Relaxed structures from a DFT study of these cases:
- (ethylcyclopentadienyl)(pyrrolyl)ruthenium adsorbed on amorphous Si3N4 with 4.3 NH2 and 4.3 NH per nm²
- the reaction N-H* + Ru(EtCp)(NC4H4) → N-Ru(EtCp)* + pyrrole (Ru(EtCp)(NC4H4) = (ethylcyclopentadienyl)(pyrrolyl)ruthenium) on amorphous Si3N4 with 4.3 NH2 and 4.3 NH per nm²
- the reaction N-H* + Ru(EtCp)(NC4H4) → N-Ru(NC4H4)* + EtCpH (Ru(EtCp)(NC4H4) = (ethylcyclopentadienyl)(pyrrolyl)ruthenium) on amorphous Si3N4 with 4.3 NH2 and 4.3 NH per nm²

They can include metastable forms and reference structures, such as a clean host or a free molecule. Learned potentials proposed many of the starting structures, and made any amorphous part.

A slab (C11H41N47RuSi31), relaxed in r2SCAN+rVV10 with the first 39 atoms held:
131
Lattice="10.7284 0 0 0.5929 10.8538 0 0 0 32.5" pbc="T T F"
H 2.188 4.547 6
H 5.754 2.33 6.18
H 10.494 4.26 6.169
H 3.997 7.335 6.398
H 6.981 8.052 6.418
H 3.483 2.948 6.589
H 6.258 10.457 6.727
H 5.228 4.858 6.786
Si 1.007 4.578 6.898
H 1.956 8.568 7.009
H 10.335 1.802 7.178
N 3.734 6.919 7.282
Si 5.192 1.868 7.478
N 3.711 2.662 7.536
N 8.811 6.255 7.483
H 2.967 10.382 7.474
N 5.474 0.144 7.553
H 8.732 0.884 7.606
H 11.187 8.916 7.608
N 0.959 6.191 7.706
Si 7.428 7.49 7.714
N 8.138 0.096 7.828
Si 4.791 5.75 7.882
Si 2.231 7.385 7.867
N 10.335 8.554 8.019
N 1.193 3.546 8.276
Si 10.277 6.88 8.401
N 3.258 10.443 8.433
Si 10.619 2.415 8.501
N 6.178 6.616 8.522
Si 6.696 0.455 8.708
N 6.376 2.136 8.84
Si 2.89 3.427 8.774
Si 9.291 9.658 8.783
Si 8.696 4.95 8.914
N 7.897 8.588 8.904
N 9.094 3.269 8.985
N 3.942 4.813 9.137
N 2.371 7.853 9.543
Si 2.262 0.795 9.616
N 0.541 1.138 9.561
Si 3.486 9.261 9.631
Si 7.5 3.028 9.837
N 9.796 5.967 9.783
N 7.275 4.739 9.893
N 3.079 2.26 9.997
N 4.98 8.628 10
Si 6.64 8.917 10.041
Si 6.426 6.2 10.217
N 7.102 10.532 10.346
N 9.646 10.528 10.315
Si 3.921 5.093 10.823
N 3.426 10.561 10.811
Si 10.53 0.266 10.899
Si 1.963 7.063 11.104
N 7.032 7.591 11.101
N 5.012 6.28 11.245
N 2.296 5.337 11.284
Si 10.02 5.748 11.439
N 7.799 2.451 11.455
Si 8.426 10.341 11.511
Si 3.653 2.449 11.622
N 4.635 3.789 11.593
Si 4.711 7.941 11.616
N 0.966 9.674 11.605
N 10.505 4.115 11.799
N 11.105 7.045 11.76
N 3.039 7.985 12.141
N 4.739 1.273 12.254
N 10.495 1.354 12.273
Si 9.442 2.759 12.276
Si 4.379 10.705 12.266
Si 1.427 4.239 12.369
Si 10.633 8.572 12.419
N 8.958 8.865 12.361
Si 6.458 1.774 12.536
H 5.128 4.004 12.455
N 8.708 6.021 12.503
N 2.217 2.702 12.577
Si 7.911 7.517 12.557
N 5.261 9.279 12.589
Si 2.145 9.355 12.832
N 7.386 0.388 12.908
H 8.567 5.339 13.236
Si 1.281 1.386 13.257
N 2.943 10.818 13.324
H 5.755 9.096 13.458
H 7.845 10.667 13.73
N 6.23 2.93 13.781
N 9.081 3.184 13.931
N 0.864 8.797 13.864
N 1.303 4.844 14.002
N 7.065 7.662 14.046
H 7.053 3.396 14.144
H 0.961 5.797 14.061
H 9.848 3.729 14.316
H 5.489 2.792 14.45
H 6.58 6.86 14.422
H 8.925 2.389 14.542
H 2.168 4.787 14.527
H 0.945 8.16 14.641
H 7.581 8.165 14.772
N 0.866 1.637 14.912
H 9.889 10.787 14.954
H 5.233 0.534 15.181
H 0.709 2.595 15.199
H 1.552 1.212 15.522
H 4.147 9.612 15.517
C 9.728 10.251 15.876
N 8.763 9.264 15.982
C 4.782 0.406 16.171
H 3.937 1.108 16.2
H 6.936 2.433 16.194
H 5.679 9.122 16.265
C 4.854 9.836 16.318
C 6.765 1.843 17.081
C 10.48 10.351 17.078
C 5.779 0.81 17.212
H 10.703 0.177 17.256
C 8.89 8.738 17.258
H 4.339 9.695 17.27
Ru 8.362 10.815 17.464
H 8.266 7.918 17.58
C 9.946 9.376 17.967
C 7.494 1.935 18.305
C 5.903 0.275 18.536
H 8.306 2.616 18.512
H 10.274 9.156 18.971
H 5.903 10.33 18.952
C 6.961 0.962 19.206
H 7.3 0.777 20.214

A slab (C11H41N47RuSi31), relaxed in r2SCAN+rVV10 with the first 39 atoms held:
131
Lattice="10.7284 0 0 0.5929 10.8538 0 0 0 32.5" pbc="T T F"
H 2.188 4.547 6
H 5.754 2.33 6.18
H 10.494 4.26 6.169
H 3.997 7.335 6.398
H 6.981 8.052 6.418
H 3.483 2.948 6.589
H 6.258 10.457 6.727
H 5.228 4.858 6.786
Si 1.007 4.578 6.898
H 1.956 8.568 7.009
H 10.335 1.802 7.178
N 3.734 6.919 7.282
Si 5.192 1.868 7.478
N 3.711 2.662 7.536
N 8.811 6.255 7.483
H 2.967 10.382 7.474
N 5.474 0.144 7.553
H 8.732 0.884 7.606
H 11.187 8.916 7.608
N 0.959 6.191 7.706
Si 7.428 7.49 7.714
N 8.138 0.096 7.828
Si 4.791 5.75 7.882
Si 2.231 7.385 7.867
N 10.335 8.554 8.019
N 1.193 3.546 8.276
Si 10.277 6.88 8.401
N 3.258 10.443 8.433
Si 10.619 2.415 8.501
N 6.178 6.616 8.522
Si 6.696 0.455 8.708
N 6.376 2.136 8.84
Si 2.89 3.427 8.774
Si 9.291 9.658 8.783
Si 8.696 4.95 8.914
N 7.897 8.588 8.904
N 9.094 3.269 8.985
N 3.942 4.813 9.137
N 2.371 7.853 9.543
Si 2.253 0.796 9.612
N 0.532 1.135 9.561
Si 3.485 9.26 9.633
Si 7.498 3.029 9.834
N 9.808 5.955 9.785
N 7.27 4.737 9.883
N 3.07 2.262 9.998
N 4.982 8.641 10.035
Si 6.647 8.908 10.045
Si 6.429 6.201 10.218
N 7.096 10.528 10.347
N 9.636 10.517 10.323
Si 3.916 5.106 10.819
N 3.41 10.562 10.805
Si 10.518 0.264 10.899
Si 1.956 7.071 11.107
N 7.06 7.58 11.085
N 5.014 6.285 11.248
N 2.291 5.349 11.272
Si 10.03 5.737 11.447
N 7.792 2.458 11.453
Si 8.412 10.336 11.52
Si 3.647 2.449 11.62
N 4.629 3.794 11.59
Si 4.703 7.942 11.64
N 0.953 9.677 11.614
N 10.534 4.111 11.838
N 11.099 7.054 11.765
N 4.734 1.268 12.236
N 3.029 7.99 12.154
Si 4.373 10.7 12.246
N 10.483 1.352 12.273
Si 9.435 2.773 12.275
Si 1.469 4.264 12.402
Si 10.616 8.575 12.425
N 8.934 8.865 12.394
Si 6.445 1.781 12.531
H 5.086 4.053 12.454
N 8.696 5.989 12.483
N 2.225 2.695 12.59
Si 7.903 7.487 12.563
N 5.274 9.275 12.621
Si 2.134 9.363 12.84
N 7.377 0.402 12.907
Si 1.271 1.393 13.228
H 8.665 5.358 13.276
N 2.945 10.823 13.316
H 5.369 9.153 13.628
H 7.754 10.671 13.706
N 6.199 2.84 13.858
N 8.995 3.172 13.912
N 0.847 8.812 13.878
N 1.617 4.979 13.964
H 6.886 3.528 14.128
H 1.295 5.93 14.07
N 7.127 7.436 14.082
H 5.282 2.985 14.247
H 6.627 6.6 14.346
H 8.512 2.407 14.372
H 9.843 3.338 14.448
H 0.956 8.127 14.611
H 6.775 8.248 14.571
H 1.33 4.405 14.747
N 0.794 1.82 14.842
H 4.962 0.834 15.059
H 9.502 10.364 15.066
H 10.764 1.25 15.202
H 1.567 1.728 15.493
H 9.394 7.766 15.671
N 5.698 9.639 15.673
C 4.933 0.141 15.885
C 9.281 10.462 16.121
H 8.372 1.812 16.418
C 9.546 7.941 16.738
H 0.965 8.292 16.718
C 8.42 0.816 16.832
H 0.516 6.58 16.827
C 5.58 9.035 16.912
H 5.645 7.962 17.007
C 9.228 9.367 17.046
Ru 7.281 10.368 17.005
C 10.979 7.589 17.151
C 4.692 0.409 17.259
H 8.844 7.283 17.259
H 4.515 1.375 17.705
C 5.32 10.002 17.922
C 8.196 0.479 18.204
H 11.096 7.636 18.236
C 8.929 9.916 18.333
H 7.969 1.173 18.999
H 5.166 9.812 18.972
H 8.817 9.349 19.246

A slab (C11H41N47RuSi31), relaxed in r2SCAN+rVV10 with the first 39 atoms held:
131
Lattice="10.7284 0 0 0.5929 10.8538 0 0 0 32.5" pbc="T T F"
H 2.188 4.547 6
H 5.754 2.33 6.18
H 10.494 4.26 6.169
H 3.997 7.335 6.398
H 6.981 8.052 6.418
H 3.483 2.948 6.589
H 6.258 10.457 6.727
H 5.228 4.858 6.786
Si 1.007 4.578 6.898
H 1.956 8.568 7.009
H 10.335 1.802 7.178
N 3.734 6.919 7.282
Si 5.192 1.868 7.478
N 3.711 2.662 7.536
N 8.811 6.255 7.483
H 2.967 10.382 7.474
N 5.474 0.144 7.553
H 8.732 0.884 7.606
H 11.187 8.916 7.608
N 0.959 6.191 7.706
Si 7.428 7.49 7.714
N 8.138 0.096 7.828
Si 4.791 5.75 7.882
Si 2.231 7.385 7.867
N 10.335 8.554 8.019
N 1.193 3.546 8.276
Si 10.277 6.88 8.401
N 3.258 10.443 8.433
Si 10.619 2.415 8.501
N 6.178 6.616 8.522
Si 6.696 0.455 8.708
N 6.376 2.136 8.84
Si 2.89 3.427 8.774
Si 9.291 9.658 8.783
Si 8.696 4.95 8.914
N 7.897 8.588 8.904
N 9.094 3.269 8.985
N 3.942 4.813 9.137
N 2.371 7.853 9.543
Si 2.262 0.798 9.614
N 0.542 1.137 9.571
Si 3.479 9.267 9.637
Si 7.494 3.03 9.835
N 9.8 5.962 9.786
N 7.275 4.742 9.895
N 3.079 2.266 9.997
N 4.975 8.627 10.001
Si 6.636 8.919 10.039
Si 6.422 6.201 10.216
N 7.114 10.532 10.341
N 9.675 10.494 10.322
Si 3.912 5.102 10.82
N 3.426 10.57 10.805
Si 10.557 0.238 10.924
Si 1.956 7.084 11.098
N 7.033 7.59 11.099
N 2.288 5.351 11.266
N 5.011 6.283 11.251
Si 10.035 5.75 11.447
N 7.779 2.456 11.455
Si 8.438 10.337 11.503
Si 3.651 2.449 11.62
N 4.631 3.796 11.597
Si 4.686 7.945 11.616
N 1.011 9.69 11.703
N 10.519 4.116 11.821
N 11.103 7.062 11.751
N 3.026 7.978 12.142
N 4.73 1.266 12.243
N 10.475 1.364 12.27
Si 9.425 2.774 12.264
Si 4.348 10.707 12.267
Si 1.456 4.263 12.376
Si 10.639 8.588 12.419
N 8.957 8.867 12.361
Si 6.439 1.762 12.538
H 5.083 4.047 12.466
N 8.733 6.034 12.524
Si 7.923 7.518 12.535
N 2.222 2.707 12.58
N 5.24 9.281 12.59
N 7.387 0.387 12.894
Si 2.177 9.292 13.036
Si 1.262 1.404 13.213
H 8.564 5.313 13.217
N 2.337 0.003 13.334
H 5.803 9.147 13.422
H 7.846 10.66 13.709
N 6.194 2.8 13.881
N 8.986 3.215 13.895
N 0.765 8.773 13.921
N 1.569 4.977 13.953
N 7.049 7.676 14.032
H 1.124 5.879 14.066
H 6.851 3.511 14.16
H 5.285 2.862 14.308
H 6.355 6.974 14.253
H 8.51 2.472 14.398
H 9.834 3.419 14.415
H 3.427 6.438 14.403
H 1.305 4.357 14.71
H 0.862 8.088 14.655
N 0.77 1.855 14.824
H 7.643 7.807 14.841
N 3.336 8.535 14.861
C 3.744 7.228 15.071
H 10.71 1.312 15.155
H 1.52 1.739 15.495
C 3.888 9.303 15.863
H 3.733 10.37 15.859
H 10.558 9.725 16.035
H 10.62 6.897 16.101
C 4.59 7.165 16.213
H 5.069 6.282 16.607
C 4.684 8.496 16.72
Ru 2.598 7.815 16.813
C 0.519 7.157 16.943
C 10.568 9.671 17.128
H 0.827 0.261 17.436
H 9.937 0.971 17.365
H 1.497 5.207 17.441
H 9.526 9.532 17.444
C 0.616 8.459 17.539
H 5.251 8.831 17.574
C 10.511 0.114 17.72
C 1.355 6.255 17.662
C 1.53 8.345 18.633
C 1.992 6.993 18.708
H 10.455 0.112 18.81
H 1.837 9.149 19.284
H 2.694 6.6 19.428

A slab (C11H41N47RuSi31), relaxed in r2SCAN+rVV10 with the first 39 atoms held:
131
Lattice="10.7284 0 0 0.5929 10.8538 0 0 0 32.5" pbc="T T F"
H 2.188 4.547 6
H 5.754 2.33 6.18
H 10.494 4.26 6.169
H 3.997 7.335 6.398
H 6.981 8.052 6.418
H 3.483 2.948 6.589
H 6.258 10.457 6.727
H 5.228 4.858 6.786
Si 1.007 4.578 6.898
H 1.956 8.568 7.009
H 10.335 1.802 7.178
N 3.734 6.919 7.282
Si 5.192 1.868 7.478
N 3.711 2.662 7.536
N 8.811 6.255 7.483
H 2.967 10.382 7.474
N 5.474 0.144 7.553
H 8.732 0.884 7.606
H 11.187 8.916 7.608
N 0.959 6.191 7.706
Si 7.428 7.49 7.714
N 8.138 0.096 7.828
Si 4.791 5.75 7.882
Si 2.231 7.385 7.867
N 10.335 8.554 8.019
N 1.193 3.546 8.276
Si 10.277 6.88 8.401
N 3.258 10.443 8.433
Si 10.619 2.415 8.501
N 6.178 6.616 8.522
Si 6.696 0.455 8.708
N 6.376 2.136 8.84
Si 2.89 3.427 8.774
Si 9.291 9.658 8.783
Si 8.696 4.95 8.914
N 7.897 8.588 8.904
N 9.094 3.269 8.985
N 3.942 4.813 9.137
N 2.371 7.853 9.543
Si 2.264 0.795 9.617
N 0.543 1.139 9.561
Si 3.487 9.26 9.629
Si 7.496 3.029 9.835
N 9.797 5.967 9.785
N 7.274 4.74 9.892
N 3.074 2.264 10.002
N 4.981 8.623 9.999
Si 6.64 8.917 10.041
Si 6.426 6.2 10.218
N 7.103 10.531 10.344
N 9.649 10.528 10.309
Si 3.917 5.094 10.823
N 3.432 10.559 10.808
Si 10.53 0.267 10.895
Si 1.965 7.067 11.101
N 7.031 7.593 11.109
N 2.294 5.344 11.275
N 5.013 6.28 11.25
Si 10.033 5.74 11.442
N 7.787 2.454 11.452
Si 8.431 10.341 11.503
Si 3.649 2.449 11.629
N 4.632 3.79 11.597
Si 4.707 7.943 11.616
N 0.972 9.681 11.605
N 10.52 4.101 11.785
N 11.109 7.05 11.755
N 3.038 7.992 12.139
N 4.74 1.27 12.248
N 10.481 1.352 12.269
Si 9.435 2.772 12.26
Si 4.38 10.705 12.267
Si 1.443 4.261 12.388
Si 10.644 8.575 12.414
N 8.972 8.868 12.352
Si 6.453 1.772 12.535
H 5.108 4.003 12.467
N 8.716 6.016 12.503
Si 7.934 7.516 12.548
N 2.22 2.702 12.594
N 5.257 9.274 12.597
Si 2.149 9.366 12.836
N 7.385 0.386 12.894
Si 1.266 1.398 13.232
H 8.594 5.318 13.229
N 2.944 10.832 13.317
H 5.807 9.115 13.434
H 7.855 10.67 13.718
N 6.217 2.872 13.82
N 9.021 3.222 13.891
N 1.469 4.986 13.936
H 4.77 5.798 13.907
N 0.863 8.81 13.871
H 6.923 3.517 14.138
H 1.246 5.961 14.051
N 7.131 7.716 14.07
H 8.572 2.477 14.414
H 5.437 2.78 14.449
H 9.874 3.453 14.395
H 6.658 6.93 14.508
H 0.977 8.141 14.619
N 0.776 1.825 14.836
H 1.305 4.441 14.768
H 7.731 8.14 14.766
C 4.421 5.816 14.929
H 10.724 1.278 15.179
H 3.769 3.701 15.326
H 1.526 1.745 15.513
H 8.266 5.303 15.548
H 4.531 7.972 15.537
C 3.91 4.715 15.667
C 4.27 6.952 15.772
C 7.742 5.229 16.489
H 7.21 3.06 16.578
Ru 5.596 5.487 16.772
N 3.45 5.106 16.909
C 7.195 4.033 17.045
C 3.682 6.469 16.975
H 7.815 7.318 17.303
C 7.511 6.289 17.419
H 3.385 7.033 17.846
H 4.402 2.694 17.92
H 5.838 1.657 17.95
C 6.615 4.345 18.316
C 6.824 5.744 18.544
C 5.177 2.274 18.563
H 4.702 1.622 19.296
C 5.944 3.395 19.256
H 6.508 6.287 19.421
H 6.704 2.966 19.921
H 5.264 3.964 19.895

A slab (C11H41N47RuSi31), relaxed in r2SCAN+rVV10 with the first 39 atoms held:
131
Lattice="10.7284 0 0 0.5929 10.8538 0 0 0 32.5" pbc="T T F"
H 2.188 4.547 6
H 5.754 2.33 6.18
H 10.494 4.26 6.169
H 3.997 7.335 6.398
H 6.981 8.052 6.418
H 3.483 2.948 6.589
H 6.258 10.457 6.727
H 5.228 4.858 6.786
Si 1.007 4.578 6.898
H 1.956 8.568 7.009
H 10.335 1.802 7.178
N 3.734 6.919 7.282
Si 5.192 1.868 7.478
N 3.711 2.662 7.536
N 8.811 6.255 7.483
H 2.967 10.382 7.474
N 5.474 0.144 7.553
H 8.732 0.884 7.606
H 11.187 8.916 7.608
N 0.959 6.191 7.706
Si 7.428 7.49 7.714
N 8.138 0.096 7.828
Si 4.791 5.75 7.882
Si 2.231 7.385 7.867
N 10.335 8.554 8.019
N 1.193 3.546 8.276
Si 10.277 6.88 8.401
N 3.258 10.443 8.433
Si 10.619 2.415 8.501
N 6.178 6.616 8.522
Si 6.696 0.455 8.708
N 6.376 2.136 8.84
Si 2.89 3.427 8.774
Si 9.291 9.658 8.783
Si 8.696 4.95 8.914
N 7.897 8.588 8.904
N 9.094 3.269 8.985
N 3.942 4.813 9.137
N 2.371 7.853 9.543
Si 2.226 0.795 9.615
N 0.514 1.107 9.598
Si 3.474 9.264 9.621
Si 7.501 3.032 9.829
N 9.799 5.969 9.78
N 7.267 4.739 9.88
N 3.063 2.256 9.995
N 4.979 8.67 9.993
Si 6.643 8.921 10.028
Si 6.403 6.188 10.204
N 7.138 10.533 10.326
N 9.733 10.411 10.365
Si 3.892 5.118 10.82
N 3.342 10.538 10.814
Si 10.554 0.217 11.042
Si 1.949 7.115 11.123
N 6.982 7.582 11.082
N 4.986 6.3 11.225
N 2.282 5.395 11.294
N 7.819 2.475 11.443
Si 10.031 5.763 11.437
Si 8.43 10.32 11.505
Si 3.651 2.477 11.612
N 4.623 3.823 11.584
Si 4.724 7.961 11.6
N 11.088 7.096 11.747
N 10.535 4.144 11.802
N 3.042 8.031 12.14
N 4.783 1.295 12.158
N 0.844 9.704 12.196
Si 4.409 10.749 12.21
N 10.522 1.421 12.278
Si 9.464 2.806 12.259
N 8.828 8.85 12.342
Si 1.452 4.296 12.401
Si 6.484 1.794 12.509
H 5.083 4.033 12.466
N 8.696 6.025 12.475
Si 7.833 7.483 12.541
N 2.234 2.75 12.585
Si 10.463 8.453 12.61
N 5.27 9.308 12.569
N 7.424 0.418 12.877
Si 2.318 9.39 13.027
H 8.593 5.348 13.221
N 2.458 0.094 13.285
Si 1.318 1.434 13.258
H 5.673 9.131 13.483
H 7.844 10.691 13.685
N 6.206 2.904 13.787
N 9.066 3.255 13.897
N 1.392 4.96 13.999
N 6.924 7.512 14.018
H 6.975 3.434 14.17
H 1.736 5.898 14.154
H 6.394 6.675 14.23
N 10.515 8.012 14.304
H 5.463 2.719 14.443
H 9.832 3.741 14.355
H 8.713 2.519 14.497
H 10.731 7.029 14.452
H 1.742 4.348 14.725
N 2.039 8.838 14.7
H 7.514 7.725 14.815
N 0.873 1.638 14.897
H 3.535 7.245 14.862
H 10.633 1.774 15.133
H 10.973 9.86 15.131
H 6.1 10.436 15.078
C 0.601 8.827 15.164
C 2.72 7.762 15.35
H 1.301 0.974 15.537
H 7.737 10.043 15.65
C 6.759 10.429 15.95
H 3.746 0.928 16.212
H 6.3 0.611 16.27
C 1.939 7.387 16.478
C 0.868 8.341 16.56
Ru 2.764 9.335 16.727
H 6.149 8.528 16.76
C 3.452 0.268 17.016
H 2.159 6.569 17.149
C 6.167 9.579 17.062
H 10.819 8.308 17.311
C 4.791 10.002 17.479
H 1.534 1.202 17.738
C 2.245 0.392 17.787
H 6.825 9.632 17.938
C 4.012 9.381 18.502
C 2.818 10.147 18.703
H 4.299 8.501 19.06
H 2.053 9.944 19.437

A slab (C11H41N47RuSi31), relaxed in r2SCAN+rVV10 with the first 39 atoms held:
131
Lattice="10.7284 0 0 0.5929 10.8538 0 0 0 32.5" pbc="T T F"
H 2.188 4.547 6
H 5.754 2.33 6.18
H 10.494 4.26 6.169
H 3.997 7.335 6.398
H 6.981 8.052 6.418
H 3.483 2.948 6.589
H 6.258 10.457 6.727
H 5.228 4.858 6.786
Si 1.007 4.578 6.898
H 1.956 8.568 7.009
H 10.335 1.802 7.178
N 3.734 6.919 7.282
Si 5.192 1.868 7.478
N 3.711 2.662 7.536
N 8.811 6.255 7.483
H 2.967 10.382 7.474
N 5.474 0.144 7.553
H 8.732 0.884 7.606
H 11.187 8.916 7.608
N 0.959 6.191 7.706
Si 7.428 7.49 7.714
N 8.138 0.096 7.828
Si 4.791 5.75 7.882
Si 2.231 7.385 7.867
N 10.335 8.554 8.019
N 1.193 3.546 8.276
Si 10.277 6.88 8.401
N 3.258 10.443 8.433
Si 10.619 2.415 8.501
N 6.178 6.616 8.522
Si 6.696 0.455 8.708
N 6.376 2.136 8.84
Si 2.89 3.427 8.774
Si 9.291 9.658 8.783
Si 8.696 4.95 8.914
N 7.897 8.588 8.904
N 9.094 3.269 8.985
N 3.942 4.813 9.137
N 2.371 7.853 9.543
Si 2.26 0.794 9.616
N 0.538 1.14 9.566
Si 3.486 9.26 9.63
Si 7.498 3.029 9.836
N 9.804 5.958 9.787
N 7.273 4.739 9.889
N 3.077 2.26 9.996
N 4.98 8.625 10
Si 6.639 8.915 10.041
Si 6.427 6.201 10.217
N 7.099 10.531 10.344
N 9.64 10.525 10.317
Si 3.915 5.103 10.819
N 3.424 10.559 10.809
Si 10.521 0.268 10.899
Si 1.96 7.071 11.101
N 7.04 7.589 11.098
N 5.013 6.282 11.249
N 2.289 5.348 11.265
N 7.79 2.456 11.456
Si 10.033 5.742 11.451
Si 8.419 10.34 11.513
Si 3.65 2.449 11.619
N 4.63 3.794 11.59
Si 4.705 7.944 11.617
N 0.963 9.681 11.606
N 10.529 4.114 11.842
N 11.105 7.055 11.759
N 3.034 7.994 12.139
N 4.737 1.272 12.241
N 10.476 1.352 12.278
Si 9.431 2.775 12.281
Si 4.377 10.706 12.262
Si 1.469 4.266 12.398
Si 10.631 8.577 12.42
N 8.954 8.869 12.375
Si 6.445 1.778 12.533
H 5.078 4.049 12.46
N 8.708 6.014 12.499
N 2.222 2.695 12.578
Si 7.912 7.509 12.556
N 5.259 9.28 12.589
Si 2.144 9.367 12.831
N 7.376 0.394 12.906
Si 1.269 1.4 13.225
H 8.626 5.353 13.263
N 2.941 10.833 13.318
H 5.765 9.097 13.45
H 7.791 10.663 13.713
N 6.202 2.851 13.846
N 8.994 3.196 13.914
N 0.862 8.815 13.868
N 1.629 4.985 13.955
N 7.047 7.648 14.035
H 6.867 3.569 14.088
H 1.333 5.944 14.062
H 5.296 2.939 14.277
H 8.529 2.453 14.425
H 9.833 3.433 14.434
H 6.49 6.869 14.357
H 0.944 8.175 14.643
H 1.359 4.421 14.749
N 0.794 1.851 14.832
H 7.568 8.073 14.806
H 9.745 10.539 14.973
H 5.119 0.376 15.183
H 10.705 1.367 15.179
H 1.542 1.726 15.505
H 4.145 9.347 15.509
C 9.63 10.079 15.943
H 6.776 2.258 16.133
N 8.703 9.07 16.13
C 4.688 0.2 16.174
H 3.805 0.852 16.223
H 5.704 8.936 16.244
C 4.842 9.603 16.308
C 6.63 1.702 17.047
C 10.399 10.284 17.124
C 5.669 0.651 17.21
H 10.614 0.131 17.257
H 4.339 9.424 17.261
C 8.863 8.638 17.436
Ru 8.273 10.71 17.509
H 8.268 7.825 17.822
C 9.906 9.356 18.085
C 7.349 1.854 18.271
H 8.142 2.561 18.459
C 5.798 0.163 18.551
H 5.816 10.218 18.991
H 10.257 9.215 19.094
C 6.834 0.901 19.203
H 7.171 0.76 20.219

A slab (H28N46Si31), relaxed in r2SCAN+rVV10 with the first 39 atoms held:
105
Lattice="10.7284 0 0 0.5929 10.8538 0 0 0 32.5" pbc="T T F"
H 2.188 4.547 6
H 5.754 2.33 6.18
H 10.494 4.26 6.169
H 3.997 7.335 6.398
H 6.981 8.052 6.418
H 3.483 2.948 6.589
H 6.258 10.457 6.727
H 5.228 4.858 6.786
Si 1.007 4.578 6.898
H 1.956 8.568 7.009
H 10.335 1.802 7.178
N 3.734 6.919 7.282
Si 5.192 1.868 7.478
N 3.711 2.662 7.536
N 8.811 6.255 7.483
H 2.967 10.382 7.474
N 5.474 0.144 7.553
H 8.732 0.884 7.606
H 11.187 8.916 7.608
N 0.959 6.191 7.706
Si 7.428 7.49 7.714
N 8.138 0.096 7.828
Si 4.791 5.75 7.882
Si 2.231 7.385 7.867
N 10.335 8.554 8.019
N 1.193 3.546 8.276
Si 10.277 6.88 8.401
N 3.258 10.443 8.433
Si 10.619 2.415 8.501
N 6.178 6.616 8.522
Si 6.696 0.455 8.708
N 6.376 2.136 8.84
Si 2.89 3.427 8.774
Si 9.291 9.658 8.783
Si 8.696 4.95 8.914
N 7.897 8.588 8.904
N 9.094 3.269 8.985
N 3.942 4.813 9.137
N 2.371 7.853 9.543
Si 2.26 0.795 9.616
N 0.538 1.137 9.561
Si 3.486 9.261 9.629
Si 7.496 3.029 9.838
N 9.804 5.959 9.787
N 7.273 4.74 9.89
N 3.076 2.261 9.996
N 4.979 8.626 10.001
Si 6.639 8.916 10.04
Si 6.424 6.199 10.215
N 7.1 10.53 10.344
N 9.643 10.519 10.316
Si 3.916 5.1 10.822
N 3.425 10.559 10.807
Si 10.523 0.268 10.898
Si 1.961 7.07 11.101
N 7.042 7.587 11.096
N 5.013 6.284 11.248
N 2.29 5.348 11.266
Si 10.04 5.742 11.45
N 7.787 2.461 11.458
Si 8.422 10.339 11.511
Si 3.652 2.448 11.62
N 4.63 3.794 11.595
Si 4.698 7.944 11.616
N 0.963 9.683 11.612
N 10.532 4.113 11.832
N 11.107 7.057 11.76
N 3.031 7.994 12.142
N 4.74 1.269 12.238
N 10.478 1.355 12.27
Si 9.434 2.775 12.275
Si 4.378 10.706 12.261
Si 1.47 4.263 12.397
Si 10.634 8.578 12.424
N 8.955 8.865 12.379
Si 6.447 1.777 12.541
H 5.077 4.03 12.474
N 8.725 6.019 12.509
Si 7.92 7.505 12.542
N 2.223 2.694 12.581
N 5.264 9.277 12.585
Si 2.143 9.368 12.839
N 7.384 0.393 12.898
Si 1.269 1.398 13.224
H 8.592 5.322 13.235
N 2.944 10.831 13.316
H 5.748 9.112 13.461
H 7.845 10.673 13.719
N 6.191 2.852 13.845
N 9.001 3.203 13.907
N 0.858 8.815 13.877
N 1.619 4.98 13.955
N 7.039 7.628 14.038
H 1.305 5.933 14.064
H 6.896 3.484 14.188
H 6.44 6.848 14.28
H 8.548 2.449 14.413
H 5.345 2.811 14.387
H 9.848 3.424 14.423
H 0.964 8.149 14.628
H 1.36 4.41 14.748
N 0.782 1.826 14.832
H 7.624 7.841 14.836
H 10.731 1.272 15.169
H 1.539 1.721 15.498
